Relaxed structures: amorphous SiO2/HfO2 with an oxide layer of 50% Ba and 50% Ho

Each slab has the added oxide between SiO2 below and HfO2 above. Learned potentials melted, quenched and relaxed it. DFT then relaxed only its middle, for up to 12 steps.

A slab (Ba4Hf24Ho4O106Si24), relaxed in r2SCAN:
162
Lattice="10.5 0 0 0 10.5 0 0 0 29" pbc="T T F"
O 4.412 6.795 5.035
O 7.144 5.593 5.136
O 6.762 8.245 5.175
O 9.366 8.758 5.183
O 7.743 0.365 5.369
O 1.712 7.989 5.365
O 9.973 4.476 5.618
O 1.966 5.513 5.571
Si 6.051 6.814 5.55
Si 2.872 6.86 5.756
Si 7.913 9.271 5.764
O 7.751 3.126 5.914
Si 8.308 4.665 5.94
O 5.55 1.588 6.045
Si 0.274 8.526 6.003
Si 7.18 1.645 6.244
Si 0.908 4.649 6.477
O 0.64 10.018 6.494
O 3.124 0.401 6.595
O 1.903 3.441 7
Si 4.538 0.977 7.163
O 5.881 6.712 7.162
O 10.245 7.582 7.203
O 8.402 5.485 7.337
O 3.268 7.054 7.333
O 7.734 9.245 7.412
Si 1.796 0.036 7.465
O 4.245 4.676 7.538
O 7.498 1.3 7.822
O 0.429 5.288 7.909
Si 4.544 6.226 7.92
Si 3.195 3.532 8.012
Si 9.655 6.299 7.988
O 5.365 10.351 8.013
O 4.045 2.17 8.121
O 1.057 1.199 8.36
Si 6.973 10.341 8.371
O 2.264 9.379 8.511
O 9.258 6.883 9.404
O 2.697 3.744 9.543
O 4.951 6.235 9.512
Si 0.487 0.995 9.849
O 6.973 10.22 9.947
Si 2.556 9.413 10.104
O 9.922 10.29 10.075
O 10.237 2.37 10.255
O 1.848 0.406 10.623
Ba 5.541 2.085 10.593
O 1.571 8.219 10.618
O 4.041 9.302 10.589
O 9.067 4.843 10.898
Si 8.846 6.597 10.947
Si 5.649 5.96 10.989
O 7.153 6.538 11.03
Si 2.535 4.003 11.154
Si 9.988 3.604 11.332
O 2.869 5.581 11.32
O 8.461 8.398 11.36
Si 9.343 9.723 11.492
O 5.624 4.509 11.634
O 1.019 3.921 11.726
Ho 6.073 9.116 11.657
O 10.231 6.755 11.931
O 3.438 2.996 12.002
Si 0.88 7.878 12.027
O 4.828 7.033 12.067
O 8.484 0.434 12.152
O 5.101 0.401 12.382
O 0.14 9.306 12.487
O 9.3 2.902 12.621
Si 3.35 6.406 12.607
O 2.163 7.494 13.001
Ba 2.437 0.884 13.178
Si 8.418 1.688 13.199
O 6.896 2.164 13.478
Ho 5.231 3.793 13.869
O 3.694 5.524 13.899
O 6.795 9.385 13.899
Hf 5.589 0.468 14.33
O 9.148 1.119 14.54
O 4.269 2.108 14.708
O 3.979 9.964 14.995
O 10.402 4.102 15.395
Ba 4.796 7.473 15.531
O 1.538 1.615 15.746
Ho 8.282 9.658 15.799
O 5.448 4.568 15.891
O 6.655 0.637 16.11
Hf 10.182 1.995 16.052
Ba 2.579 4.315 16.167
O 8.063 4.871 16.53
O 7.006 8.169 16.552
Ho 3.253 0.676 16.662
Si 9.652 4.73 16.686
O 9.4 0.65 17.213
O 2.822 6.619 17.305
O 10.016 8.758 17.297
O 10.341 5.983 17.504
O 4.646 2.41 17.597
O 9.982 3.349 17.617
O 2.247 9.477 17.623
Hf 6.405 4.48 17.675
Hf 1.278 7.815 17.939
O 4.889 9.806 17.883
O 5.53 6.361 18.017
Hf 6.204 1.045 18.055
O 7.351 2.627 18.358
Hf 6.455 8.259 18.427
O 7.466 10.11 18.699
O 2.775 4.411 18.871
O 2.747 1.051 19.031
Hf 9.406 9.759 18.997
O 7.934 4.875 19.15
Hf 3.83 6.146 19.206
O 8.098 7.805 19.346
Hf 3.762 2.754 19.422
Hf 9.101 2.943 19.401
Hf 9.315 6.214 19.402
Hf 3.529 9.652 19.405
O 2.587 7.811 19.557
O 5.176 4.412 19.719
O 0.074 8.034 19.711
O 10.024 1.09 19.765
O 5.213 1.084 19.882
O 10.365 4.482 19.916
O 5.042 8.089 19.883
O 3.949 2.77 21.487
O 9.203 2.769 21.463
O 3.948 6.269 21.485
O 9.202 6.268 21.462
O 3.948 9.769 21.486
O 9.202 9.768 21.463
O 1.231 2.762 21.672
O 6.476 2.771 21.67
O 1.23 6.264 21.669
O 6.475 6.269 21.671
O 1.231 9.765 21.672
O 6.473 9.77 21.673
Hf 0.117 4.513 21.948
Hf 0.116 8.014 21.948
Hf 0.117 1.014 21.951
Hf 5.361 1.02 21.968
Hf 5.361 4.519 21.968
Hf 5.361 8.018 21.968
Hf 7.953 6.267 23.05
Hf 2.696 2.763 23.07
Hf 7.953 2.768 23.05
Hf 2.695 6.263 23.067
Hf 2.697 9.763 23.069
Hf 7.952 9.768 23.05
O 3.991 1.017 23.442
O 9.244 1.018 23.418
O 3.992 4.517 23.444
O 9.247 4.515 23.418
O 3.992 8.015 23.443
O 9.246 8.019 23.417
O 1.548 1.013 23.491
O 6.805 1.021 23.485
O 1.549 4.513 23.485
O 6.807 4.52 23.486
O 1.548 8.013 23.486
O 6.806 8.018 23.485

A slab (Ba4Hf24Ho4O106Si24), relaxed in r2SCAN:
162
Lattice="10.5 0 0 0 10.5 0 0 0 29" pbc="T T F"
O 4.008 6.889 5.02
O 1.86 5.415 5.146
O 0.987 2.714 5.158
O 1.375 8.033 5.204
O 0.278 0.039 5.35
O 5.607 4.732 5.39
O 6.736 7.254 5.405
Si 2.464 6.873 5.617
O 9.162 8.438 5.558
O 5.872 1.86 5.741
Si 5.41 6.345 5.714
Si 0.933 4.253 5.779
O 9.908 4.815 5.885
Si 0.179 8.973 5.857
Si 1.073 1.298 6.009
O 6.916 9.828 6.003
O 2.594 0.757 6.231
Si 6.163 3.413 6.207
O 7.766 3.491 6.226
Si 7.649 8.38 6.195
Si 6.219 0.589 6.738
Si 8.824 4.387 7.025
O 2.664 7.051 7.236
O 1.383 4.031 7.309
O 5.21 6.527 7.312
O 4.829 0.07 7.434
O 0.527 1.597 7.539
O 0.377 8.959 7.455
Si 3.307 0.58 7.686
O 5.564 3.476 7.708
O 8.032 5.595 7.705
O 7.292 1.156 7.85
O 7.77 8.082 7.806
Si 3.836 6.4 8.164
O 3.392 2.081 8.308
Si 0.557 3.048 8.288
O 9.531 3.603 8.266
O 3.46 4.846 8.286
Si 4.21 3.451 8.572
O 2.446 10.055 8.648
Si 7.972 6.831 8.79
Si 1.006 9.38 8.864
Si 7.025 1.206 9.485
O 10.496 10.441 9.543
O 9.382 6.758 9.574
O 4.229 6.801 9.683
O 1.273 2.917 9.752
O 6.836 7.108 9.941
O 1.101 8.114 9.878
O 5.494 1.033 10.07
O 7.528 2.629 10.065
O 7.847 10.435 10.097
O 4.013 3.528 10.176
O 6.139 4.824 10.514
Si 5.541 6.345 10.622
Si 10.331 7.46 10.7
Si 9.367 10.287 10.662
Si 2.57 3.078 10.803
Si 6.962 3.614 11.248
O 9.448 8.761 11.269
O 3.198 1.711 11.522
Si 4.874 1.417 11.57
O 9.518 0.989 11.698
O 2.029 4.162 11.831
O 0.328 6.435 11.809
O 5.795 2.724 12.058
O 5.07 6.725 12.104
O 8.1 4.136 12.243
Ho 10.408 4.265 12.632
O 4.993 0.268 12.658
Ho 2.702 6.289 12.796
Ba 6.89 8.983 12.818
Si 9.753 0.968 13.335
O 0.3 10.257 13.554
O 10.397 2.394 13.727
O 2.055 8.054 13.697
O 8.318 0.677 14.023
Ba 2.705 0.54 14.112
O 1.152 5.07 14.132
O 8.805 8.174 14.298
Ba 5.931 4.193 14.498
O 3.628 5.3 14.492
Hf 0.325 8.401 14.594
O 2.581 2.927 15.206
Si 2.34 4.527 15.151
O 0.001 6.908 15.963
Ho 7.796 0.663 16.103
O 0.74 9.653 16.095
O 6.466 2.373 16.194
Ho 8.184 7.456 16.22
O 6.752 5.829 16.326
O 6.722 9.361 16.272
O 1.929 5.006 16.668
Ba 0.816 2.451 17.168
O 9.431 0.54 17.711
Hf 0.649 6.149 17.753
O 4.485 0.745 17.924
O 9.901 4.555 17.861
O 4.829 4.236 17.991
O 4.529 7.641 17.958
O 9.547 7.798 17.999
Hf 0.365 9.483 18.046
Hf 5.802 2.382 18.055
Hf 5.873 6.043 18.101
O 6.941 0.672 18.208
O 7.008 7.748 18.157
Hf 5.872 9.436 18.289
O 1.657 7.96 18.414
O 1.708 0.211 18.721
O 7.465 2.855 19.099
O 2.351 2.691 19.16
O 2.205 5.728 19.266
O 7.41 5.714 19.402
Hf 8.509 0.771 19.541
Hf 3.313 0.9 19.542
Hf 8.869 4.247 19.54
Hf 3.282 7.55 19.506
Hf 3.468 4.228 19.564
Hf 8.415 7.674 19.637
O 4.345 9.45 19.912
O 7.259 9.464 19.855
O 9.814 2.42 20.028
O 4.749 2.463 20.033
O 4.669 6.026 20.023
O 9.902 6.091 20.041
O 9.832 9.552 19.969
O 3.46 0.739 21.677
O 8.71 0.743 21.666
O 3.46 4.239 21.677
O 8.714 4.245 21.663
O 3.456 7.746 21.678
O 8.71 7.753 21.663
O 0.742 0.744 21.869
O 5.988 0.741 21.871
O 0.742 4.241 21.865
O 5.988 4.244 21.864
O 0.739 7.745 21.87
O 5.986 7.744 21.865
Hf 10.127 2.492 22.148
Hf 10.129 5.993 22.147
Hf 4.875 2.492 22.158
Hf 4.873 5.993 22.158
Hf 4.871 9.492 22.161
Hf 10.125 9.495 22.151
Hf 7.464 4.244 23.248
Hf 7.463 7.744 23.25
Hf 2.211 0.74 23.263
Hf 7.465 0.742 23.254
Hf 2.211 4.238 23.261
Hf 2.209 7.742 23.264
O 3.508 2.488 23.634
O 8.758 2.494 23.619
O 3.508 5.991 23.634
O 8.761 5.996 23.616
O 3.507 9.492 23.639
O 8.759 9.495 23.626
O 1.063 2.493 23.685
O 6.319 2.496 23.679
O 1.066 5.99 23.679
O 6.32 5.995 23.677
O 1.064 9.494 23.684
O 6.318 9.491 23.683

A slab (Ba4Hf24Ho4O106Si24), relaxed in r2SCAN:
162
Lattice="10.5 0 0 0 10.5 0 0 0 30" pbc="T T F"
O 7.545 0.778 5.423
O 10.329 0.141 5.539
O 1.851 8.677 5.651
O 4.796 1.503 5.767
O 2.276 0.732 5.917
O 6.737 3.185 5.935
O 2.401 5.958 5.869
O 8.548 8.969 6.146
Si 8.825 0.057 6.152
Si 6.364 1.635 6.18
O 4.416 7.71 6.152
Si 1.202 10.078 6.244
O 6.147 5.694 6.347
Si 2.773 7.508 6.304
O 2.776 3.269 6.427
Si 3.366 1.736 6.534
Si 2.027 4.667 6.837
O 0.393 4.509 6.883
Si 6.69 4.343 7.047
O 9.346 6.672 7.088
Si 5.548 6.995 7.108
Si 8.456 7.984 7.412
O 8.212 4.478 7.59
O 6.854 7.806 7.62
O 8.913 0.657 7.684
Si 9.656 5.201 7.699
O 6.475 1.238 7.762
O 0.888 9.844 7.835
O 2.497 7.604 7.904
O 3.584 1.217 8.049
O 5.593 3.934 8.19
O 2.55 5.073 8.325
O 4.798 6.534 8.469
Si 7.773 1.135 8.746
O 9.142 8.653 8.717
Si 3.217 6.475 8.815
Si 0.05 9.358 9.137
O 10.115 5.268 9.246
O 7.506 2.605 9.515
Si 3.839 1.216 9.647
Si 6.04 3.392 9.676
O 10.123 2.394 9.791
O 0.789 8.105 9.839
O 7.797 0.061 9.913
O 4.891 2.33 10.117
O 0.292 -0.001 10.237
O 2.385 1.714 10.253
O 4.306 10.306 10.33
O 2.9 6.677 10.394
Si 0.824 1.48 10.468
O 6.024 4.608 10.692
Si 9.604 5.612 10.775
O 8.3 6.503 10.972
Si 1.515 7.343 11.03
Si 9.469 2.652 11.318
Si 7.982 0.085 11.544
O 0.509 6.119 11.488
O 9.315 4.205 11.63
Ho 6.262 6.392 11.693
O 8.356 1.663 11.901
Si 4.905 10.026 11.875
O 0.434 2.07 11.97
O 9.037 9.532 12.048
O 6.49 10.308 12.064
O 1.818 8.229 12.323
O 4.766 8.477 12.379
O 4.2 0.761 12.708
Ba 2.411 3.799 12.826
O 6.891 5.34 13.411
O 4.388 5.791 13.378
O 5.023 3.262 13.546
Ho 10.493 9.015 13.575
Si 4.644 1.705 14.004
Ho 3.23 7.64 13.968
Si 5.495 4.801 14.104
O 1.08 4.888 14.528
O 0.801 0.161 14.654
O 3.198 1.879 14.771
O 1.073 7.473 14.782
O 5.814 1.061 14.852
Ba 9.043 4.617 14.928
O 8.883 9.435 14.934
O 3.528 9.337 15.211
O 8.985 2.266 15.409
Si 1.359 6.079 15.605
Ba 6.391 9.285 15.584
O 5.703 4.824 15.688
Hf 2.494 0.342 15.881
Hf 9.601 0.527 15.901
O 2.929 6.182 16.05
Ba 6.507 2.603 16.788
O 0.276 5.836 16.81
O 7.889 0.27 17.083
O 0.742 0.446 17.227
O 3.882 0.759 17.331
Ho 3.849 5.549 18.076
O 9.591 3.883 18.611
O 2.291 4.089 18.643
O 5.417 4.088 18.635
Hf 0.577 5.252 18.732
O 5.878 9.234 18.718
O 9.36 9.134 18.835
O 2.069 6.744 18.853
O 2.439 9.629 19.007
Hf 7.655 10.4 19.007
Hf 4.321 0.136 19.121
Hf 0.485 10.464 19.196
O 6.227 1.345 19.27
O 9.128 1.111 19.606
O 4.342 6.931 19.789
O 0.997 1.626 20.116
O 10.328 6.449 20.076
O 7.49 6.895 20.064
O 3.936 1.724 20.231
Hf 9.461 2.947 20.31
Hf 5.688 3.097 20.273
Hf 2.513 8.053 20.261
Hf 2.404 3.04 20.389
Hf 9.173 7.896 20.433
Hf 5.902 7.956 20.392
O 7.607 3.674 20.8
O 0.637 4.1 20.848
O 0.636 9.111 20.81
O 4.057 4.18 20.943
O 4.172 9.303 20.859
O 7.542 9.402 20.876
O 2.351 2.857 22.516
O 5.852 2.857 22.513
O 9.355 2.859 22.511
O 2.344 8.109 22.508
O 5.853 8.107 22.508
O 9.363 8.109 22.508
O 2.351 0.136 22.703
O 5.853 0.132 22.704
O 9.354 0.136 22.7
O 2.35 5.383 22.704
O 5.851 5.382 22.705
O 9.352 5.385 22.7
Hf 0.6 4.266 22.996
Hf 4.099 4.268 22.998
Hf 7.602 4.269 22.995
Hf 0.602 9.517 22.993
Hf 4.1 9.521 22.991
Hf 7.605 9.52 22.99
Hf 2.351 1.602 24.098
Hf 5.853 1.604 24.095
Hf 9.354 1.602 24.093
Hf 2.349 6.856 24.092
Hf 5.852 6.855 24.092
Hf 9.354 6.855 24.091
O 0.602 0.451 24.521
O 4.102 0.456 24.519
O 7.603 0.455 24.518
O 0.598 2.894 24.469
O 4.102 2.897 24.471
O 7.604 2.897 24.466
O 0.599 5.703 24.52
O 4.1 5.708 24.52
O 7.602 5.707 24.518
O 0.603 8.146 24.471
O 4.098 8.148 24.459
O 7.605 8.147 24.46

A slab (Ba4Hf24Ho4O106Si24), relaxed in r2SCAN:
162
Lattice="10.5 0 0 0 10.5 0 0 0 29" pbc="T T F"
O 3.939 5.173 5.094
O 6.318 6.711 5.071
O 8.316 8.392 5.25
O 1.421 1.264 5.325
O 9.181 1.003 5.391
O 1.202 4.577 5.39
O 3.978 0.631 5.526
O 0.269 9.429 5.526
O 8.992 4.563 5.588
O 10.44 6.802 5.597
O 5.67 9.144 5.558
O 6.534 1.057 5.75
Si 5.37 5.598 5.763
Si 6.825 8.054 5.832
Si 0.126 0.5 5.909
O 6.305 4.277 5.919
Si 2.709 4.539 5.982
Si 9.786 8.22 5.956
Si 10.389 5.257 6.07
Si 5.329 0.082 6.2
Si 2.78 1.459 6.194
O 3.137 3.019 6.279
Si 7.97 1.132 6.473
Si 7.769 4.099 6.578
O 8.038 2.604 7.108
O 4.993 6.322 7.164
O 2.613 5.385 7.366
O 0.086 0.824 7.521
O 7.034 8.044 7.461
O 9.595 8.329 7.571
O 8.042 10.459 7.585
O 2.591 0.856 7.695
O 10.423 5.112 7.705
O 5.168 0.045 7.823
O 7.86 4.992 7.927
Si 3.793 6.082 8.207
Si 8.206 8.943 8.15
Si 1.27 0.757 8.622
O 3.124 7.56 8.632
Si 9.235 4.966 8.797
O 1.289 9.645 8.922
Si 4.865 0.353 9.36
O 9.568 3.446 9.43
O 4.817 1.998 9.545
Si 2.512 8.777 9.512
O 4.374 5.487 9.576
O 8.175 9.101 9.756
O 7.995 1.254 9.92
O 1.21 1.631 9.923
O 3.618 9.939 9.856
O 9.048 5.864 10.143
O 5.958 10.267 10.392
Si 8.6 2.636 10.478
O 2.715 3.565 10.481
Si 7.576 10.342 10.663
Si 4.238 2.904 10.773
O 7.55 3.793 10.86
O 1.946 8.216 10.918
O 6.535 6.165 11.04
Si 4.981 5.65 11.126
Si 2.064 2.224 11.155
Si 7.907 5.338 11.298
O 5.075 4.026 11.509
O 0.239 10.264 11.614
O 3.536 1.689 11.69
O 9.231 2.121 11.886
Ba 1.126 5.678 11.982
O 4.157 6.548 12.127
Si 1.229 9.039 12.194
O 7.733 10.259 12.241
O 1.093 2.19 12.4
Si 10.346 1.088 12.469
O 8.489 5.376 12.772
Ba 4.832 9.232 12.809
O 0.423 7.886 12.93
O 2.379 9.745 13.059
O 2.446 4.341 13.556
O 10.131 0.771 14.001
Ho 7.879 0.809 14.289
O 5.633 0.924 14.423
Ba 2.319 1.396 14.639
O 5.633 4.451 14.694
Ho 7.726 4.949 14.847
Hf 3.706 4.892 14.855
O 7.836 2.828 15.433
Ba 0.151 8.598 15.364
O 8.274 9.901 15.736
O 8.697 6.574 15.815
Ho 5.626 2.367 15.892
O 3.148 6.473 15.87
O 3.454 3.27 16.034
O 2.255 10.102 16.317
O 6.832 1.251 17.456
O 7.197 4.923 17.463
O 9.588 1.123 17.706
Ho 8.357 3.004 17.736
O 9.791 4.772 17.678
O 7.18 8.206 17.703
O 4.54 8.376 17.725
Hf 8.188 10.018 17.7
O 4.176 1.367 17.773
O 4.626 4.836 17.75
Hf 3.448 6.612 17.842
Hf 8.466 6.556 17.769
O 9.707 8.437 17.756
Hf 3.144 9.879 17.99
Hf 3.261 3.309 18.119
O 2.028 7.958 18.314
O 2.189 5.129 18.54
O 1.44 2.733 18.664
O 1.585 10.271 19.216
Hf 0.223 1.248 19.316
Hf 5.713 1.266 19.257
Hf 0.391 4.645 19.254
Hf 5.984 4.873 19.275
Hf 5.902 8.288 19.292
Hf 0.391 8.466 19.331
O 6.853 3.029 19.357
O 6.909 10.105 19.394
O 7.105 6.525 19.535
O 10 6.549 19.642
O 4.502 6.588 19.717
O 9.648 3.034 19.779
O 4.333 3.072 19.782
O 9.587 10.03 19.81
O 4.41 10.061 19.773
O 0.348 1.297 21.424
O 5.598 1.298 21.427
O 0.349 4.806 21.422
O 5.599 4.803 21.426
O 0.35 8.304 21.423
O 5.599 8.304 21.426
O 3.071 1.307 21.62
O 8.32 1.308 21.62
O 3.071 4.806 21.621
O 8.32 4.807 21.618
O 3.071 8.306 21.619
O 8.322 8.305 21.619
Hf 4.185 3.057 21.913
Hf 9.434 3.058 21.909
Hf 4.186 6.558 21.91
Hf 9.437 6.557 21.907
Hf 4.187 10.056 21.909
Hf 9.437 10.057 21.907
Hf 1.601 1.304 23.009
Hf 6.851 1.304 23.01
Hf 1.6 4.806 23.008
Hf 6.851 4.806 23.011
Hf 1.6 8.305 23.008
Hf 6.852 8.305 23.01
O 0.308 3.058 23.378
O 2.748 3.056 23.436
O 5.558 3.056 23.384
O 7.999 3.057 23.436
O 0.307 6.558 23.38
O 2.748 6.555 23.434
O 5.558 6.56 23.382
O 8 6.554 23.434
O 0.307 10.056 23.38
O 2.748 10.056 23.433
O 5.558 10.057 23.382
O 7.999 10.055 23.433

A slab (Ba4Hf24Ho4O106Si24), relaxed in r2SCAN:
162
Lattice="10.5 0 0 0 10.5 0 0 0 30" pbc="T T F"
O 1.486 5.811 5.465
O 2.027 2.975 5.721
O 1.448 0.438 5.759
O 0.643 8.482 5.821
O 9.312 0.175 6.14
O 3.98 1.221 6.136
O 10.128 4.132 6.218
Si 1.259 4.335 6.178
O 6.756 0.891 6.302
Si 1.515 7.2 6.374
O 5.111 9.277 6.383
Si 0.287 9.986 6.381
Si 2.407 1.551 6.455
O 3.102 7.544 6.588
Si 5.26 0.381 6.707
Si 8.188 0.898 7.114
Si 4.492 8.036 7.266
O 8.543 2.497 7.441
O 7.865 5.227 7.394
Si 9.067 4.085 7.473
O 5.612 6.841 7.461
O 1.867 4.511 7.681
O 0.76 6.857 7.78
O 0.387 9.993 8.004
O 2.063 1.444 8.085
O 5.217 0.581 8.307
Si 6.961 6.324 8.26
O 8.077 10.421 8.459
Si 0.943 5.465 8.601
O 10.018 4.666 8.724
O 7.754 7.709 8.693
O 4.125 8.691 8.723
Si 0.948 0.635 9.005
Si 7.73 9.15 9.419
Si 4.861 9.972 9.416
O 6.494 5.643 9.604
O 0.088 1.807 9.75
O 1.646 5.811 9.992
O 6.239 9.392 10.026
O 1.468 10.193 10.205
O 3.937 10.325 10.684
O 8.654 9.171 10.752
O 2.584 7.938 11.033
Si 0.211 2.515 11.223
Si 1.425 6.807 11.23
O 10.493 7.49 11.227
Si 2.596 9.562 11.155
O 1.399 3.596 11.373
Ba 5.094 6.404 11.359
O 9.28 3.106 11.709
Si 9.342 8.355 11.963
O 0.64 1.365 12.267
O 3.797 4.479 12.438
Si 2.231 4.368 12.589
O 1.634 5.957 12.603
O 2.159 9.891 12.687
O 5.475 0.351 12.911
O 6.894 2.663 12.872
O 8.486 7.486 12.986
O 10.076 9.45 12.976
Si 0.73 0.055 13.149
Si 8.49 3.039 13.128
O 4.348 8.344 13.073
Si 5.98 1.637 13.717
Si 5.111 9.506 13.831
O 9.117 1.715 13.922
O 1.761 3.652 13.983
O 8.53 4.293 14.095
O 6.488 8.944 14.423
O 4.81 2.365 14.562
O 1.051 0.432 14.684
Ho 2.711 1.911 14.75
O 6.915 1.063 14.989
Ba 2.613 7.86 14.957
Ho 8.203 8.113 15.009
O 4.193 10.178 15.076
Si 8.517 1.094 15.302
Ba 6.12 4.651 15.317
O 9.03 10.087 15.669
Ba 10.485 4.367 15.867
O 5.085 6.917 16.094
O 8.964 2.036 16.548
O 8.25 6.266 16.453
O 2.076 5.929 16.585
Ho 5.369 0.718 16.694
Ho 0.436 0.413 16.834
O 2.035 2.22 16.763
O 6.225 2.672 16.968
O 1.716 9.225 17.098
O 6.303 9.211 17.124
Si 5.452 7.827 17.317
O 4.096 7.919 18.327
Hf 7.524 2.681 18.389
O 9.155 4.133 18.358
Hf 2.644 5.853 18.382
Hf 8.12 5.977 18.386
O 9.361 0.261 18.503
O 3.992 0.645 18.482
O 3.888 4.153 18.526
O 6.462 7.257 18.503
O 9.074 7.876 18.541
O 6.75 0.739 18.582
O 6.671 4.576 18.582
O 1.46 0.713 18.789
Hf 7.763 9.488 18.832
Hf 2.503 2.548 18.867
O 1.331 4.405 18.886
Hf 2.452 9.37 18.936
O 1.524 7.35 19.227
Hf 5.201 0.738 20.117
O 6.24 2.558 20.117
Hf 10.22 4.001 20.102
Hf 5.246 4.345 20.104
Hf 10.306 7.832 20.147
Hf 10.401 0.704 20.166
O 6.284 9.376 20.216
Hf 5.202 7.573 20.251
O 1.018 2.46 20.352
O 9.37 5.933 20.369
O 0.986 9.468 20.407
O 3.726 2.353 20.543
O 8.97 2.405 20.46
O 3.745 6.013 20.452
O 3.773 9.418 20.594
O 8.93 9.444 20.62
O 6.317 5.988 20.68
O 4.866 0.689 22.241
O 10.113 0.699 22.229
O 4.87 4.192 22.238
O 10.114 4.196 22.232
O 4.87 7.684 22.244
O 10.117 7.693 22.233
O 2.339 0.684 22.424
O 7.585 0.699 22.432
O 2.339 4.184 22.426
O 7.587 4.201 22.437
O 2.343 7.683 22.431
O 7.588 7.696 22.436
Hf 3.455 2.436 22.718
Hf 8.701 2.449 22.717
Hf 3.458 5.932 22.721
Hf 8.703 5.948 22.721
Hf 3.456 9.435 22.723
Hf 8.7 9.448 22.715
Hf 0.866 0.687 23.812
Hf 6.117 0.694 23.826
Hf 0.867 4.185 23.816
Hf 6.117 4.194 23.828
Hf 0.868 7.685 23.817
Hf 6.119 7.692 23.83
O 2.015 2.433 24.239
O 4.823 2.444 24.195
O 7.266 2.446 24.248
O 10.073 2.444 24.189
O 2.012 5.932 24.24
O 4.82 5.936 24.203
O 10.071 5.942 24.194
O 2.011 9.434 24.24
O 4.82 9.441 24.202
O 7.263 9.446 24.245
O 10.07 9.448 24.187
O 7.265 5.948 24.254

A slab (Ba4Hf24Ho4O106Si24), relaxed in r2SCAN:
162
Lattice="10.5 0 0 0 10.5 0 0 0 30" pbc="T T F"
O 3.78 10.468 5.472
O 1.109 0.936 5.551
O 6.567 9.819 5.731
O 9.047 0.356 5.762
O 8.426 7.992 5.889
Si 2.573 0.771 6.232
Si 8.095 9.594 6.263
Si 10.237 1.318 6.386
O 10.096 2.97 6.396
O 6.473 6.124 6.388
Si 5.128 10.182 6.396
O 3.135 2.263 6.57
O 8.878 5.301 6.635
Si 7.968 6.648 6.745
O 5.051 3.951 6.916
O 5.435 1.147 7.078
O 4.681 8.892 7.282
Si 4.541 2.48 7.366
Si 9.962 4.317 7.358
Si 5.628 5.337 7.539
O 0.673 5.413 7.638
O 2.347 10.496 7.667
O 10.433 0.871 7.941
O 8.275 9.634 7.876
O 4.578 6.407 8.146
O 2.32 7.533 8.056
O 7.896 7.128 8.314
Si 3.906 7.888 8.295
Si 0.96 6.769 8.532
O 10.276 7.886 8.519
O 6.603 4.826 8.737
Si 1.273 0.52 8.772
O 9.624 3.639 8.805
Si 8.754 8.41 8.828
O 4.354 2.448 8.973
O 1.735 2.074 9.162
O 3.991 8.319 9.823
Si 3.074 2.557 9.942
O 1.403 6.459 10.088
O 1.303 10.219 10.16
Si 6.784 4.683 10.335
Si 9.515 3.849 10.376
O 2.959 4.121 10.433
O 8.589 8.568 10.43
O 8.393 5.019 10.674
O 6.498 3.194 10.868
O 0.436 4.332 10.856
Si 1.794 5.129 10.922
O 3.189 1.445 11.117
O 5.842 5.697 11.15
O 5.54 9.855 11.227
Si 4.377 8.825 11.291
O 9.32 2.596 11.364
Si 2.191 0.228 11.46
O 3.001 9.427 11.981
Ho 7.381 9.643 12.202
O 7.332 1.16 12.393
Si 6.559 2.54 12.396
Ho 9.395 7.271 12.389
O 4.661 7.618 12.364
O 1.875 5.565 12.492
Si 5.828 6.475 12.576
O 1.243 0.666 12.654
O 7.296 7.165 12.739
O 9.611 9.565 12.738
Si 9.183 2.941 12.974
O 5.137 2.513 13.082
O 7.687 3.508 13.214
O 10.201 4.173 13.413
Si 10.442 0.237 13.485
Si 1.304 4.507 13.697
O 9.663 1.642 13.816
O 2.245 3.239 13.82
O 5.312 5.651 13.862
O 9.934 7.44 14.386
Ba 2.621 7.901 14.413
Ho 4.325 3.779 14.548
O 7.322 9.326 14.48
O 1.416 5.423 14.988
O 0.303 10.19 14.961
Hf 8.975 9.293 15.487
O 5.991 2.967 15.78
Ba 5.67 0.282 16.05
Ba 6.524 6.567 16.114
O 4.451 8.054 16.174
Ba 1.158 2.155 16.299
Ho 0.083 6.416 16.314
O 3.28 3.857 16.468
O 8.335 0.179 16.744
O 8.806 7.769 16.761
O 2.943 0.555 16.948
O 1.769 7.551 16.854
O 8.107 4.276 16.98
Si 6.712 3.426 17.13
O 5.738 4.497 17.933
Hf 3.425 7.912 17.876
O 7.009 2.168 18.15
Hf 3.606 4.112 18.337
O 9.981 5.957 18.354
O 4.841 9.57 18.443
O 10.083 9.605 18.498
O 9.686 2.45 18.56
Hf 8.573 0.642 18.742
O 4.424 2.268 18.67
O 4.036 6.173 18.66
Hf 3.384 0.499 18.832
O 1.811 3.448 18.874
Hf 8.998 7.755 18.862
Hf 8.759 4.489 19.001
O 7.561 9.162 19.047
O 7.51 6.366 19.13
O 2.427 9.04 19.262
O 1.812 0.904 19.993
Hf 5.763 5.803 20.039
Hf 5.939 2.445 20.085
Hf 0.552 2.524 20.106
O 7.171 0.821 20.227
O 7.161 4.092 20.204
Hf 0.727 9.599 20.154
Hf 5.96 9.551 20.16
O 9.869 0.718 20.544
O 4.593 4.177 20.514
O 4.671 0.651 20.61
O 9.928 4.136 20.588
O 5.167 7.701 20.553
O 10 7.946 20.559
O 0.653 2.468 22.238
O 5.906 2.469 22.244
O 0.657 5.964 22.236
O 5.906 5.97 22.245
O 0.655 9.466 22.238
O 5.909 9.465 22.242
O 3.381 2.471 22.44
O 8.627 2.47 22.432
O 3.379 5.972 22.439
O 8.629 5.972 22.431
O 3.378 9.473 22.44
O 8.63 9.469 22.432
Hf 4.495 0.721 22.731
Hf 9.744 0.721 22.72
Hf 4.495 4.223 22.729
Hf 9.743 4.22 22.718
Hf 4.493 7.723 22.73
Hf 9.745 7.72 22.719
Hf 1.907 2.47 23.824
Hf 7.16 2.468 23.826
Hf 1.907 5.968 23.825
Hf 7.162 5.97 23.826
Hf 1.905 9.469 23.826
Hf 7.163 9.467 23.826
O 0.615 0.72 24.193
O 5.869 0.719 24.201
O 8.31 0.719 24.247
O 0.614 4.221 24.192
O 5.867 4.223 24.201
O 8.308 4.22 24.244
O 0.613 7.72 24.193
O 5.867 7.725 24.2
O 8.31 7.718 24.249
O 3.054 0.721 24.255
O 3.055 4.221 24.252
O 3.053 7.721 24.253
